Relaxed structures from a DFT study of interstitial N in a stack of monoclinic HfO2(010) between TiN(001) electrodes with 3.7 more O per nm²

They can include metastable forms and reference structures, such as a clean host or a free molecule. Learned potentials proposed many of the starting structures, and made any amorphous part.

A periodic cell (Hf56N61O120Ti60), relaxed in r2SCAN:
297
Lattice="10.59 0 0 3.6134 10.0883 0 -0.6001 1.0899 30.2853" pbc="T T T"
N 8.699 0.299 0.032
N 4.617 1.162 0.092
N 11.084 2.013 0.074
N 6.961 2.841 0.091
N 2.883 3.704 0.052
N 9.335 4.492 0.08
N 5.25 5.387 0.147
N 11.736 6.18 0.072
N 7.6 7.043 0.086
N 3.47 7.923 0.061
N 9.963 8.695 0.132
N 5.858 9.611 0.088
N 6.661 0.732 2.103
N 2.545 1.582 2.094
Ti 11.076 1.993 2.138
N 9.023 2.409 2.082
N 4.911 3.253 2.108
N 11.399 4.095 2.078
N 7.281 4.935 2.126
N 3.177 5.791 2.1
N 9.648 6.598 2.104
N 5.537 7.481 2.092
N 12.011 8.291 2.101
N 7.908 9.14 2.128
N 3.785 9.99 2.085
Ti 8.714 0.304 2.152
Ti 4.607 1.141 2.175
Ti 6.969 2.846 2.171
Ti 2.854 3.685 2.156
Ti 9.332 4.502 2.159
Ti 5.239 5.368 2.187
Ti 11.711 6.183 2.177
Ti 7.59 7.039 2.184
Ti 3.475 7.909 2.165
Ti 9.957 8.704 2.185
Ti 5.848 9.578 2.166
Ti 6.66 0.725 4.245
Ti 2.532 1.574 4.237
Ti 9.025 2.407 4.203
Ti 4.904 3.245 4.239
Ti 11.388 4.086 4.215
Ti 3.16 5.77 4.218
Ti 9.641 6.599 4.246
N 7.582 7.027 4.249
Ti 5.524 7.461 4.234
Ti 12.002 8.292 4.245
N 5.837 9.554 4.245
Ti 3.773 9.979 4.25
N 8.705 0.305 4.262
N 4.596 1.145 4.261
N 11.071 1.987 4.254
N 6.964 2.823 4.275
N 2.849 3.671 4.255
N 9.33 4.504 4.257
Ti 7.271 4.91 4.268
N 5.215 5.35 4.272
N 11.696 6.186 4.274
N 3.469 7.874 4.255
N 9.953 8.709 4.273
Ti 7.9 9.136 4.276
Ti 4.608 1.147 6.34
Ti 5.168 5.338 6.343
Ti 7.561 7.01 6.316
Ti 5.828 9.531 6.321
Ti 8.697 0.324 6.381
N 6.652 0.715 6.425
N 2.533 1.548 6.382
Ti 11.036 2.009 6.37
N 9.016 2.403 6.378
Ti 6.984 2.795 6.386
N 4.902 3.235 6.377
Ti 2.824 3.684 6.357
N 11.379 4.085 6.404
Ti 9.341 4.465 6.358
N 7.245 4.908 6.398
N 3.141 5.759 6.402
Ti 11.705 6.168 6.359
N 9.633 6.607 6.392
N 5.514 7.435 6.377
Ti 3.449 7.832 6.352
N 11.993 8.283 6.406
Ti 9.959 8.715 6.353
N 7.892 9.126 6.405
N 3.77 9.953 6.38
N 0.5 1.869 8.348
N 2.859 3.609 8.348
N 9.267 4.567 8.337
N 7.555 6.994 8.35
N 4.585 1.122 8.408
N 3.453 7.865 8.361
N 5.828 9.55 8.399
N 12.31 10.386 8.443
Ti 2.525 1.502 8.53
N 6.964 2.784 8.451
N 5.162 5.344 8.461
N 11.677 6.204 8.482
N 9.939 8.694 8.467
Ti 7.22 4.888 8.583
Ti 9.56 6.59 8.558
Ti 5.58 7.409 8.616
Ti 7.88 9.159 8.565
Ti 3.753 9.919 8.56
Ti 6.682 0.713 8.665
Ti 4.834 3.225 8.665
Ti 11.954 8.265 8.73
Ti 11.447 4.141 8.817
Ti 3.136 5.813 8.872
Ti 9.158 2.54 8.975
N 10.411 3.392 10.188
O 4.909 3.114 10.444
O 9.255 6.682 10.433
O 5.846 7.565 10.396
O 2.435 1.489 10.514
O 2.054 4.473 10.51
O 7.297 4.581 10.46
O 8.007 9.255 10.498
O 3.553 9.763 10.489
O 6.654 0.507 10.636
O 3.321 6.662 10.567
O 11.731 8.481 10.592
O 8.467 2.071 10.673
Hf 6.596 2.669 11.405
Hf 9.782 8.457 11.376
Hf 1.128 2.75 11.538
Hf 4.416 8.188 11.554
Hf 12.418 10.381 11.656
Hf 3.643 0.517 11.884
Hf 8.185 5.615 11.967
Hf 2.777 5.472 12.118
O 10.462 1.488 12.522
O 5.188 1.587 12.62
O 9.656 6.843 12.797
O 5.768 9.304 12.78
O 6.663 4.108 12.934
O 4.323 6.667 12.872
O 11.048 9.257 12.95
O 1.309 4.146 13.044
O 3.067 9.153 13.013
O 8.429 9.221 13.038
O 7.776 1.656 13.102
O 9.212 4.315 13.077
O 2.47 1.709 13.172
O 3.924 4.188 13.156
O 6.994 6.646 13.196
O 12.266 6.653 13.28
Hf 5.411 5.426 14.041
Hf 10.634 5.562 14.048
Hf 4.475 10.559 13.997
Hf 9.814 10.563 14.046
Hf 8.01 3.263 14.459
Hf 7.151 8.265 14.465
Hf 12.406 8.312 14.489
Hf 2.693 3.272 14.555
O 0.965 2.153 15.176
O 6.298 2.179 15.181
O 5.504 7.175 15.215
O 10.775 7.209 15.274
O 3.268 9.662 15.511
O 5.919 9.666 15.499
O 8.562 9.656 15.54
O 1.476 4.627 15.616
O 4.151 4.61 15.606
O 6.796 4.616 15.569
O 9.43 4.615 15.569
O 11.201 9.696 15.579
O 3.636 2.124 15.91
O 8.929 2.135 15.88
O 2.803 7.193 15.895
O 8.104 7.185 15.88
Hf 5.342 3.203 16.64
Hf 10.622 3.222 16.627
Hf 4.489 8.246 16.587
Hf 9.774 8.275 16.641
Hf 7.173 10.509 17.05
Hf 2.736 5.5 17.08
Hf 8.032 5.487 17.067
Hf 12.476 10.539 17.066
O -0.029 1.504 17.759
O 5.264 1.484 17.761
O 4.427 6.56 17.775
O 9.707 6.556 17.784
O 1.287 4.086 18.118
O 6.587 4.09 18.102
O 5.743 9.132 18.064
O 11.038 9.14 18.108
O 3.935 4.084 18.188
O 9.225 4.086 18.18
O 3.089 9.134 18.16
O 8.379 9.126 18.172
O 2.617 1.488 18.507
O 7.906 1.504 18.512
O 1.767 6.542 18.519
O 7.063 6.538 18.508
Hf 5.352 5.463 19.214
Hf 10.647 5.465 19.22
Hf 4.514 10.502 19.199
Hf 9.808 10.511 19.221
Hf 2.645 3.202 19.64
Hf 7.102 8.249 19.636
Hf 12.399 8.257 19.643
Hf 7.944 3.214 19.651
O 0.935 2.121 20.346
O 5.395 7.171 20.348
O 6.228 2.135 20.353
O 10.689 7.176 20.353
O 4.07 4.586 20.689
O 9.369 4.588 20.697
O 3.233 9.628 20.676
O 5.872 9.622 20.735
O 8.524 9.633 20.68
O 1.415 4.572 20.766
O 6.713 4.584 20.768
O 11.168 9.632 20.757
O 3.57 2.126 21.095
O 8.89 2.128 21.079
O 2.741 7.159 21.08
O 8.037 7.168 21.08
Hf 5.264 3.194 21.797
Hf 10.576 3.178 21.793
Hf 4.425 8.221 21.778
Hf 9.727 8.227 21.793
Hf 2.666 5.445 22.233
Hf 7.969 5.478 22.239
Hf 7.114 10.493 22.223
Hf 12.423 10.516 22.23
O -0.088 1.491 22.986
O 5.165 1.517 22.982
O 4.344 6.525 22.974
O 9.642 6.542 22.987
O 1.238 4.024 23.302
O 3.865 4.04 23.309
O 6.519 4.06 23.311
O 9.192 4.087 23.333
O 3.02 9.104 23.293
O 5.673 9.077 23.256
O 8.321 9.11 23.27
O 10.987 9.098 23.277
O 7.818 1.531 23.59
O 1.643 6.518 23.593
O 6.972 6.522 23.64
O 2.52 1.426 23.685
Hf 9.79 10.483 24.329
Hf 5.301 5.433 24.378
Hf 10.617 5.417 24.394
Hf 4.442 10.399 24.383
Hf 2.631 3.112 24.807
Hf 7.947 3.225 24.803
Hf 7.114 8.236 24.82
Hf 12.381 8.191 24.804
O 5.491 7.021 25.642
O 10.772 7.118 25.645
O 6.424 1.961 25.699
O 8.59 9.538 25.733
O 1.061 1.82 25.827
O 4.005 4.473 25.778
O 3.26 9.322 25.798
O 5.826 9.522 25.85
O 11.207 9.697 25.845
O 1.353 4.34 25.896
O 9.371 4.571 25.873
O 9.044 2.08 26.032
O 6.698 4.464 26.038
O 2.77 6.792 25.99
O 8.204 7.079 26.041
O 3.663 2.032 26.298
Hf 9.773 8.363 26.833
Hf 5.23 3.157 26.943
Hf 4.244 7.965 26.857
Hf 10.495 3.123 27.198
Hf 7.944 1.063 27.414
Hf 2.514 5.245 27.399
Hf 8.146 5.574 27.383
Hf 5.945 10.871 27.384
O 9.878 1.229 28.236
O 8.659 3.688 28.244
O 11.146 5.021 28.214
O 6.288 1.987 28.278
O 1.703 2.571 28.261
O 4.12 4.26 28.312
O 5.014 9.079 28.331
O 11.069 9.352 28.292
O 6.506 5.977 28.358
O 3.037 6.953 28.368
O 9.102 7.235 28.362
O 7.514 10.288 28.377
Ti 10.893 5.209 30.14
Ti 3.113 11.069 30.144
Ti 1.922 2.624 30.248
Ti 8.459 3.582 30.232
Ti 6.579 6.051 30.178
Ti 4.981 8.652 30.225
Ti 11.362 9.323 30.222
Ti 7.416 10.217 30.183
Ti 6.087 1.874 30.263
Ti 4.295 4.309 30.269
Ti 2.642 6.946 30.27
Ti 9.024 7.627 30.259

A periodic cell (Hf56N61O120Ti60), relaxed in r2SCAN:
297
Lattice="10.59 0 0 3.6134 10.0883 0 -0.6001 1.0899 30.2853" pbc="T T T"
N 8.742 0.342 0.029
Ti 4.943 3.261 -0.002
N 4.667 1.2 0.095
N 11.136 2.055 0.082
N 7.011 2.886 0.088
N 2.925 3.748 0.057
N 9.375 4.54 0.098
N 11.787 6.212 0.075
N 7.65 7.083 0.088
N 3.515 7.959 0.062
N 10.007 8.748 0.131
N 5.905 9.657 0.077
N 5.294 5.435 0.151
Ti 8.77 0.356 2.145
N 6.713 0.781 2.112
N 2.6 1.633 2.103
Ti 11.13 2.045 2.145
N 9.076 2.456 2.091
N 4.963 3.302 2.115
N 11.449 4.142 2.101
N 7.332 4.985 2.139
N 3.227 5.836 2.114
N 9.703 6.649 2.111
N 5.588 7.533 2.097
N 12.062 8.339 2.102
N 7.96 9.19 2.133
N 3.837 10.041 2.087
Ti 4.66 1.198 2.174
Ti 7.018 2.897 2.17
Ti 2.906 3.732 2.165
Ti 9.387 4.55 2.17
Ti 5.29 5.411 2.188
Ti 11.757 6.226 2.176
Ti 7.646 7.082 2.182
Ti 3.527 7.957 2.169
Ti 10.007 8.754 2.183
Ti 5.901 9.634 2.164
Ti 9.085 2.461 4.206
Ti 4.961 3.298 4.233
Ti 9.702 6.651 4.25
N 7.641 7.087 4.242
Ti 5.581 7.524 4.226
Ti 12.06 8.347 4.234
N 5.897 9.614 4.246
Ti 3.833 10.04 4.245
N 8.766 0.358 4.267
Ti 6.722 0.778 4.276
N 4.659 1.2 4.261
Ti 2.593 1.631 4.268
N 11.132 2.045 4.266
N 7.024 2.882 4.272
N 2.91 3.726 4.263
Ti 11.451 4.139 4.252
N 9.388 4.557 4.275
Ti 7.332 4.968 4.303
N 5.273 5.412 4.258
Ti 3.219 5.828 4.267
N 11.755 6.241 4.269
N 3.527 7.933 4.252
N 10.012 8.762 4.265
Ti 7.961 9.195 4.28
Ti 4.677 1.206 6.347
Ti 5.243 5.415 6.316
Ti 7.63 7.105 6.297
Ti 3.512 7.939 6.325
Ti 10.041 8.762 6.339
Ti 5.896 9.595 6.323
Ti 8.774 0.385 6.41
N 6.728 0.765 6.429
N 2.603 1.611 6.412
Ti 11.09 2.058 6.378
N 9.083 2.456 6.353
Ti 7.059 2.832 6.375
N 4.967 3.301 6.379
Ti 2.899 3.729 6.367
N 11.446 4.139 6.427
Ti 9.409 4.506 6.367
N 7.314 4.987 6.402
N 3.207 5.835 6.42
Ti 11.756 6.238 6.362
N 9.692 6.66 6.399
N 5.578 7.511 6.368
N 12.061 8.339 6.391
N 7.968 9.194 6.4
N 3.838 10.024 6.396
N 4.686 1.19 8.442
N 0.676 1.941 8.418
N 6.988 2.85 8.425
N 2.922 3.739 8.408
N 9.379 4.66 8.429
Ti 7.215 5.098 8.424
N 5.248 5.43 8.445
N 7.616 7.095 8.361
N 3.524 7.96 8.385
N 5.921 9.596 8.409
Ti 2.703 1.503 8.501
N 11.73 6.251 8.454
N 10.014 8.743 8.486
Ti 7.97 9.171 8.527
N 12.383 10.363 8.456
Ti 6.747 0.715 8.575
Ti 3.253 5.897 8.588
Ti 9.664 6.663 8.555
Ti 5.646 7.533 8.609
Ti 3.756 9.93 8.595
Ti 4.915 3.322 8.679
Ti 11.497 4.147 8.685
Ti 11.999 8.303 8.753
Ti 8.722 3.03 9.318
N 10.641 2.472 9.537
O 7.561 4.452 10.366
O 9.274 6.682 10.438
O 5.819 7.575 10.423
O 2.483 1.478 10.516
O 4.958 3.263 10.461
O 3.288 6.426 10.477
O 8.074 9.27 10.497
O 3.56 9.771 10.539
O 1.437 4.376 10.61
O 11.766 8.447 10.63
O 6.787 0.546 10.667
O 8.529 2.252 10.969
Hf 9.79 8.43 11.387
Hf 1.05 2.546 11.512
Hf 6.506 2.584 11.498
Hf 4.277 8.058 11.497
Hf 12.375 10.363 11.672
Hf 7.165 10.459 11.892
Hf 2.617 5.355 12.049
Hf 8.13 5.62 11.952
O 10.356 1.438 12.596
O 5.091 1.489 12.603
O 4.179 6.579 12.846
O 9.582 6.796 12.81
O 5.667 9.202 12.778
O 6.576 4.073 12.922
O 2.993 9.078 13.006
O 10.991 9.205 12.969
O 2.341 1.643 13.104
O 1.196 4.009 13.062
O 3.801 4.112 13.104
O 9.117 4.286 13.057
O 8.362 9.135 13.062
O 7.684 1.581 13.185
O 6.882 6.595 13.172
O 12.185 6.559 13.247
Hf 5.292 5.374 14.009
Hf 10.561 5.476 14.043
Hf 4.4 10.454 14.011
Hf 9.74 10.493 14.077
Hf 2.597 3.202 14.533
Hf 7.929 3.215 14.475
Hf 7.071 8.183 14.467
Hf 12.335 8.231 14.48
O 0.907 2.06 15.193
O 6.213 2.128 15.185
O 5.41 7.11 15.197
O 10.708 7.137 15.266
O 3.189 9.587 15.513
O 5.851 9.597 15.495
O 4.062 4.544 15.573
O 9.357 4.546 15.562
O 1.4 4.557 15.612
O 6.71 4.567 15.566
O 8.493 9.59 15.557
O 11.132 9.624 15.58
O 3.569 2.054 15.885
O 8.854 2.081 15.889
O 2.734 7.124 15.889
O 8.033 7.117 15.878
Hf 5.262 3.159 16.636
Hf 10.558 3.154 16.627
Hf 4.421 8.183 16.593
Hf 9.712 8.21 16.644
Hf 7.113 10.455 17.047
Hf 2.666 5.436 17.074
Hf 7.963 5.423 17.067
Hf 12.41 10.477 17.068
O 5.199 1.438 17.759
O 10.496 1.444 17.762
O 4.368 6.497 17.766
O 9.646 6.496 17.781
O 1.226 4.033 18.115
O 6.525 4.039 18.099
O 5.685 9.081 18.06
O 10.979 9.088 18.106
O 3.874 4.033 18.177
O 9.168 4.031 18.177
O 3.033 9.076 18.159
O 8.325 9.075 18.173
O 2.561 1.441 18.504
O 7.852 1.454 18.512
O 7.011 6.49 18.506
O 12.304 6.492 18.515
Hf 5.303 5.42 19.213
Hf 10.596 5.419 19.219
Hf 4.465 10.457 19.199
Hf 9.755 10.471 19.217
Hf 2.597 3.154 19.642
Hf 7.058 8.203 19.639
Hf 12.352 8.208 19.647
Hf 7.896 3.166 19.654
O 0.891 2.08 20.345
O 5.349 7.132 20.342
O 10.644 7.135 20.349
O 6.183 2.096 20.35
O 4.028 4.548 20.683
O 9.327 4.55 20.694
O 3.192 9.589 20.675
O 5.833 9.583 20.735
O 8.482 9.597 20.679
O 1.376 4.533 20.765
O 6.674 4.546 20.768
O 11.129 9.593 20.756
O 3.533 2.092 21.094
O 8.854 2.092 21.078
O 2.705 7.124 21.081
O 8.001 7.134 21.08
Hf 10.542 3.148 21.797
Hf 5.231 3.166 21.801
Hf 4.394 8.193 21.782
Hf 9.696 8.2 21.796
Hf 2.636 5.41 22.233
Hf 7.94 5.446 22.239
Hf 7.085 10.461 22.222
Hf 12.395 10.481 22.23
O -0.112 1.463 22.985
O 5.142 1.487 22.975
O 4.322 6.495 22.969
O 9.621 6.515 22.982
O 1.214 4.002 23.3
O 3.843 4.014 23.306
O 6.495 4.039 23.313
O 9.171 4.063 23.331
O 3.004 9.079 23.295
O 5.65 9.055 23.259
O 8.301 9.085 23.27
O 10.967 9.074 23.276
O 7.805 1.512 23.59
O 1.633 6.497 23.597
O 6.959 6.503 23.644
O 2.502 1.407 23.683
Hf 9.777 10.47 24.329
Hf 5.287 5.421 24.378
Hf 10.605 5.404 24.391
Hf 4.43 10.387 24.387
Hf 2.62 3.092 24.814
Hf 7.932 3.207 24.807
Hf 7.106 8.223 24.825
Hf 12.378 8.173 24.811
O 5.49 7.009 25.644
O 10.772 7.108 25.647
O 6.406 1.955 25.681
O 8.586 9.529 25.734
O 1.057 1.813 25.831
O 4.001 4.457 25.775
O 3.253 9.319 25.805
O 11.209 9.693 25.843
O 1.356 4.339 25.896
O 9.369 4.566 25.869
O 5.821 9.514 25.858
O 9.043 2.084 26.039
O 2.782 6.788 25.991
O 8.214 7.075 26.031
O 6.697 4.454 26.051
O 3.657 2.02 26.293
Hf 9.783 8.365 26.833
Hf 5.227 3.14 26.945
Hf 4.258 7.972 26.861
Hf 10.504 3.142 27.201
Hf 7.976 1.05 27.425
Hf 2.538 5.241 27.396
Hf 8.148 5.578 27.372
Hf 5.932 10.872 27.401
O 9.915 1.255 28.238
O 11.179 5.047 28.216
O 6.332 2.002 28.273
O 1.737 2.612 28.251
O 8.703 3.732 28.259
O 4.156 4.278 28.312
O 5.032 9.09 28.334
O 11.099 9.35 28.296
O 6.524 6.024 28.358
O 3.065 6.959 28.366
O 9.12 7.242 28.361
O 7.53 10.323 28.372
Ti 10.945 5.248 30.132
Ti 1.963 2.667 30.235
Ti 6.624 6.097 30.169
Ti 5.025 8.69 30.244
Ti 11.409 9.363 30.238
Ti 7.464 10.27 30.181
Ti 3.16 11.113 30.164
Ti 6.14 1.913 30.258
Ti 8.497 3.627 30.255
Ti 2.683 6.991 30.254
Ti 9.064 7.656 30.262

A periodic cell (Hf56N61O120Ti60), relaxed in r2SCAN:
297
Lattice="10.59 0 0 3.6134 10.0883 0 -0.6001 1.0899 30.2853" pbc="T T T"
Ti 4.918 3.255 0.002
N 8.719 0.342 0.052
N 4.641 1.199 0.104
N 11.108 2.051 0.098
N 6.986 2.881 0.105
N 2.901 3.743 0.068
N 9.354 4.536 0.12
N 11.76 6.21 0.083
N 7.624 7.078 0.096
N 3.488 7.96 0.071
N 9.982 8.742 0.145
N 5.874 9.652 0.096
N 5.269 5.429 0.162
N 6.684 0.779 2.122
N 2.57 1.63 2.112
N 9.048 2.454 2.116
N 4.936 3.298 2.123
N 11.422 4.138 2.115
N 3.199 5.835 2.121
N 9.673 6.644 2.125
N 5.56 7.527 2.106
N 12.032 8.334 2.114
N 7.93 9.186 2.141
N 3.807 10.037 2.104
Ti 8.738 0.353 2.166
Ti 4.631 1.187 2.186
Ti 11.101 2.047 2.167
Ti 6.996 2.895 2.188
Ti 2.875 3.736 2.173
Ti 9.362 4.541 2.192
N 7.304 4.98 2.151
Ti 5.263 5.416 2.202
Ti 11.729 6.221 2.192
Ti 7.616 7.081 2.196
Ti 3.498 7.95 2.18
Ti 9.978 8.749 2.196
Ti 5.869 9.624 2.175
Ti 9.044 2.454 4.238
Ti 4.933 3.293 4.244
Ti 5.55 7.519 4.237
Ti 12.027 8.345 4.25
N 8.73 0.357 4.275
Ti 6.682 0.778 4.282
N 4.62 1.198 4.269
Ti 2.56 1.632 4.265
N 11.095 2.045 4.286
N 6.99 2.875 4.296
N 2.878 3.726 4.27
Ti 11.418 4.139 4.271
N 9.358 4.552 4.311
Ti 7.3 4.959 4.306
N 5.244 5.406 4.274
Ti 3.19 5.827 4.272
N 11.722 6.241 4.282
Ti 9.666 6.649 4.269
N 7.607 7.08 4.261
N 3.496 7.933 4.261
N 9.976 8.762 4.275
Ti 7.925 9.194 4.288
N 5.862 9.613 4.253
Ti 3.8 10.041 4.277
Ti 4.617 1.213 6.349
Ti 5.229 5.393 6.333
Ti 7.585 7.079 6.324
Ti 3.488 7.937 6.338
Ti 9.983 8.758 6.348
Ti 5.854 9.608 6.331
Ti 8.729 0.366 6.388
N 6.672 0.767 6.437
N 2.552 1.62 6.416
Ti 11.075 2.057 6.391
N 9.039 2.454 6.433
Ti 6.996 2.85 6.413
N 4.931 3.293 6.39
Ti 2.878 3.724 6.368
N 11.417 4.148 6.439
Ti 9.367 4.519 6.387
N 7.29 4.961 6.448
N 3.182 5.835 6.429
Ti 11.722 6.246 6.367
N 9.656 6.657 6.419
N 5.542 7.507 6.378
N 12.024 8.346 6.415
N 7.917 9.19 6.41
N 3.798 10.035 6.414
N 4.596 1.188 8.427
N 2.91 3.717 8.399
N 7.566 7.079 8.353
N 3.491 7.958 8.385
N 5.854 9.621 8.411
N 8.722 0.334 8.456
Ti 2.549 1.573 8.542
N 0.505 2.014 8.504
N 6.98 2.818 8.483
N 9.325 4.579 8.505
N 5.213 5.411 8.46
N 11.696 6.267 8.463
Ti 9.595 6.757 8.539
N 9.964 8.743 8.486
Ti 7.888 9.226 8.539
Ti 6.683 0.722 8.597
Ti 7.145 4.996 8.571
Ti 3.236 5.91 8.609
Ti 5.612 7.526 8.607
Ti 3.765 9.979 8.579
Ti 4.854 3.259 8.704
Ti 11.484 4.215 8.668
Ti 12.004 8.314 8.72
Ti 9.083 2.495 8.832
N 9.84 4.149 9.725
O 7.23 4.61 10.447
O 9.2 6.754 10.411
O 5.817 7.62 10.403
O 2.43 1.457 10.534
O 4.918 3.148 10.476
O 3.275 6.455 10.479
O 8.06 9.309 10.483
O 3.577 9.804 10.526
O 6.768 0.573 10.632
O 1.635 4.219 10.608
O 11.762 8.475 10.6
O 8.718 2.114 10.68
Hf 6.643 2.648 11.353
Hf 9.792 8.45 11.374
Hf 4.297 8.077 11.505
Hf 1.05 2.546 11.584
Hf 12.398 10.363 11.635
Hf 8.197 5.593 11.914
Hf 7.217 10.513 11.885
Hf 2.687 5.317 12.036
O 10.351 1.43 12.645
O 5.149 1.511 12.58
O 4.269 6.546 12.795
O 9.678 6.791 12.76
O 5.708 9.223 12.785
O 6.626 4.037 12.921
O 9.183 4.261 13.033
O 3.035 9.059 12.999
O 8.399 9.142 13.031
O 11.025 9.219 12.954
O 7.725 1.63 13.055
O 2.341 1.685 13.072
O 1.241 3.997 13.066
O 3.856 4.097 13.12
O 6.98 6.572 13.172
O 12.264 6.531 13.252
Hf 5.363 5.354 13.987
Hf 10.605 5.484 14.023
Hf 4.433 10.442 14.022
Hf 9.778 10.521 14.025
Hf 7.98 3.215 14.435
Hf 7.113 8.185 14.442
Hf 2.649 3.211 14.548
Hf 12.371 8.226 14.465
O 0.973 2.05 15.206
O 6.289 2.117 15.174
O 5.449 7.11 15.167
O 10.741 7.138 15.245
O 9.4 4.546 15.543
O 3.229 9.578 15.506
O 5.892 9.593 15.492
O 8.536 9.596 15.522
O 4.115 4.543 15.575
O 1.446 4.557 15.608
O 6.763 4.559 15.552
O 11.176 9.622 15.565
O 3.635 2.042 15.858
O 8.911 2.067 15.85
O 2.768 7.123 15.886
O 8.068 7.127 15.87
Hf 5.318 3.151 16.618
Hf 10.593 3.151 16.612
Hf 4.464 8.171 16.579
Hf 9.75 8.22 16.619
Hf 7.153 10.451 17.033
Hf 2.707 5.436 17.07
Hf 8.005 5.427 17.051
Hf 12.444 10.477 17.053
O 5.236 1.436 17.748
O 10.523 1.447 17.757
O 4.41 6.493 17.756
O 9.689 6.498 17.761
O 1.26 4.032 18.107
O 6.563 4.038 18.089
O 3.066 9.075 18.148
O 5.718 9.077 18.053
O 11.011 9.088 18.095
O 3.912 4.026 18.17
O 9.202 4.032 18.165
O 8.358 9.074 18.157
O 2.592 1.44 18.485
O 7.881 1.455 18.497
O 1.753 6.488 18.513
O 7.049 6.484 18.5
Hf 5.336 5.412 19.205
Hf 10.626 5.419 19.206
Hf 4.494 10.453 19.186
Hf 9.786 10.468 19.207
Hf 2.625 3.151 19.629
Hf 7.926 3.166 19.642
Hf 7.085 8.201 19.626
Hf 12.38 8.209 19.635
O 0.92 2.075 20.337
O 6.21 2.093 20.342
O 5.375 7.128 20.332
O 10.668 7.135 20.338
O 4.054 4.545 20.677
O 9.353 4.547 20.685
O 3.217 9.587 20.666
O 5.858 9.579 20.728
O 8.507 9.593 20.668
O 11.154 9.591 20.749
O 1.401 4.528 20.758
O 6.7 4.541 20.762
O 3.558 2.086 21.086
O 8.877 2.089 21.071
O 2.726 7.123 21.076
O 8.022 7.132 21.075
Hf 10.565 3.143 21.785
Hf 5.252 3.16 21.792
Hf 4.415 8.188 21.771
Hf 9.717 8.195 21.785
Hf 2.655 5.408 22.225
Hf 7.959 5.444 22.233
Hf 7.104 10.458 22.216
Hf 12.414 10.48 22.225
O -0.095 1.459 22.979
O 5.161 1.483 22.972
O 4.34 6.492 22.962
O 9.639 6.51 22.975
O 1.228 3.996 23.297
O 3.857 4.009 23.302
O 6.509 4.034 23.31
O 9.185 4.057 23.328
O 3.018 9.075 23.289
O 5.666 9.051 23.253
O 8.317 9.081 23.265
O 10.982 9.07 23.271
O 7.82 1.505 23.592
O 1.648 6.489 23.595
O 6.973 6.495 23.64
O 2.519 1.401 23.682
Hf 9.789 10.461 24.326
Hf 5.297 5.415 24.373
Hf 10.615 5.397 24.389
Hf 4.443 10.38 24.381
Hf 2.625 3.091 24.808
Hf 7.941 3.205 24.802
Hf 7.114 8.219 24.818
Hf 12.387 8.167 24.804
O 5.495 7.005 25.639
O 10.779 7.1 25.643
O 6.42 1.941 25.697
O 8.594 9.522 25.733
O 1.059 1.808 25.827
O 4.004 4.456 25.771
O 3.263 9.312 25.798
O 11.214 9.679 25.843
O 1.356 4.332 25.898
O 9.368 4.564 25.868
O 5.829 9.507 25.857
O 9.042 2.083 26.044
O 6.696 4.447 26.047
O 2.787 6.785 25.992
O 8.216 7.07 26.03
O 3.659 2.019 26.295
Hf 9.784 8.349 26.833
Hf 5.224 3.14 26.946
Hf 4.263 7.966 26.861
Hf 10.496 3.137 27.204
Hf 7.947 1.047 27.412
Hf 2.531 5.244 27.396
Hf 8.13 5.574 27.372
Hf 5.932 10.871 27.395
O 9.88 1.253 28.246
O 11.174 5.042 28.221
O 6.318 2.007 28.283
O 1.711 2.591 28.262
O 8.695 3.742 28.271
O 4.138 4.271 28.314
O 5.017 9.096 28.337
O 11.072 9.354 28.301
O 6.509 6.013 28.368
O 3.052 6.96 28.371
O 9.105 7.234 28.366
O 7.517 10.324 28.385
Ti 10.921 5.248 30.135
Ti 6.599 6.092 30.184
Ti 11.38 9.359 30.248
Ti 7.441 10.262 30.192
Ti 3.129 11.107 30.157
Ti 6.115 1.917 30.271
Ti 1.936 2.661 30.254
Ti 8.48 3.623 30.263
Ti 2.66 6.986 30.262
Ti 9.04 7.649 30.268
Ti 5 8.69 30.25
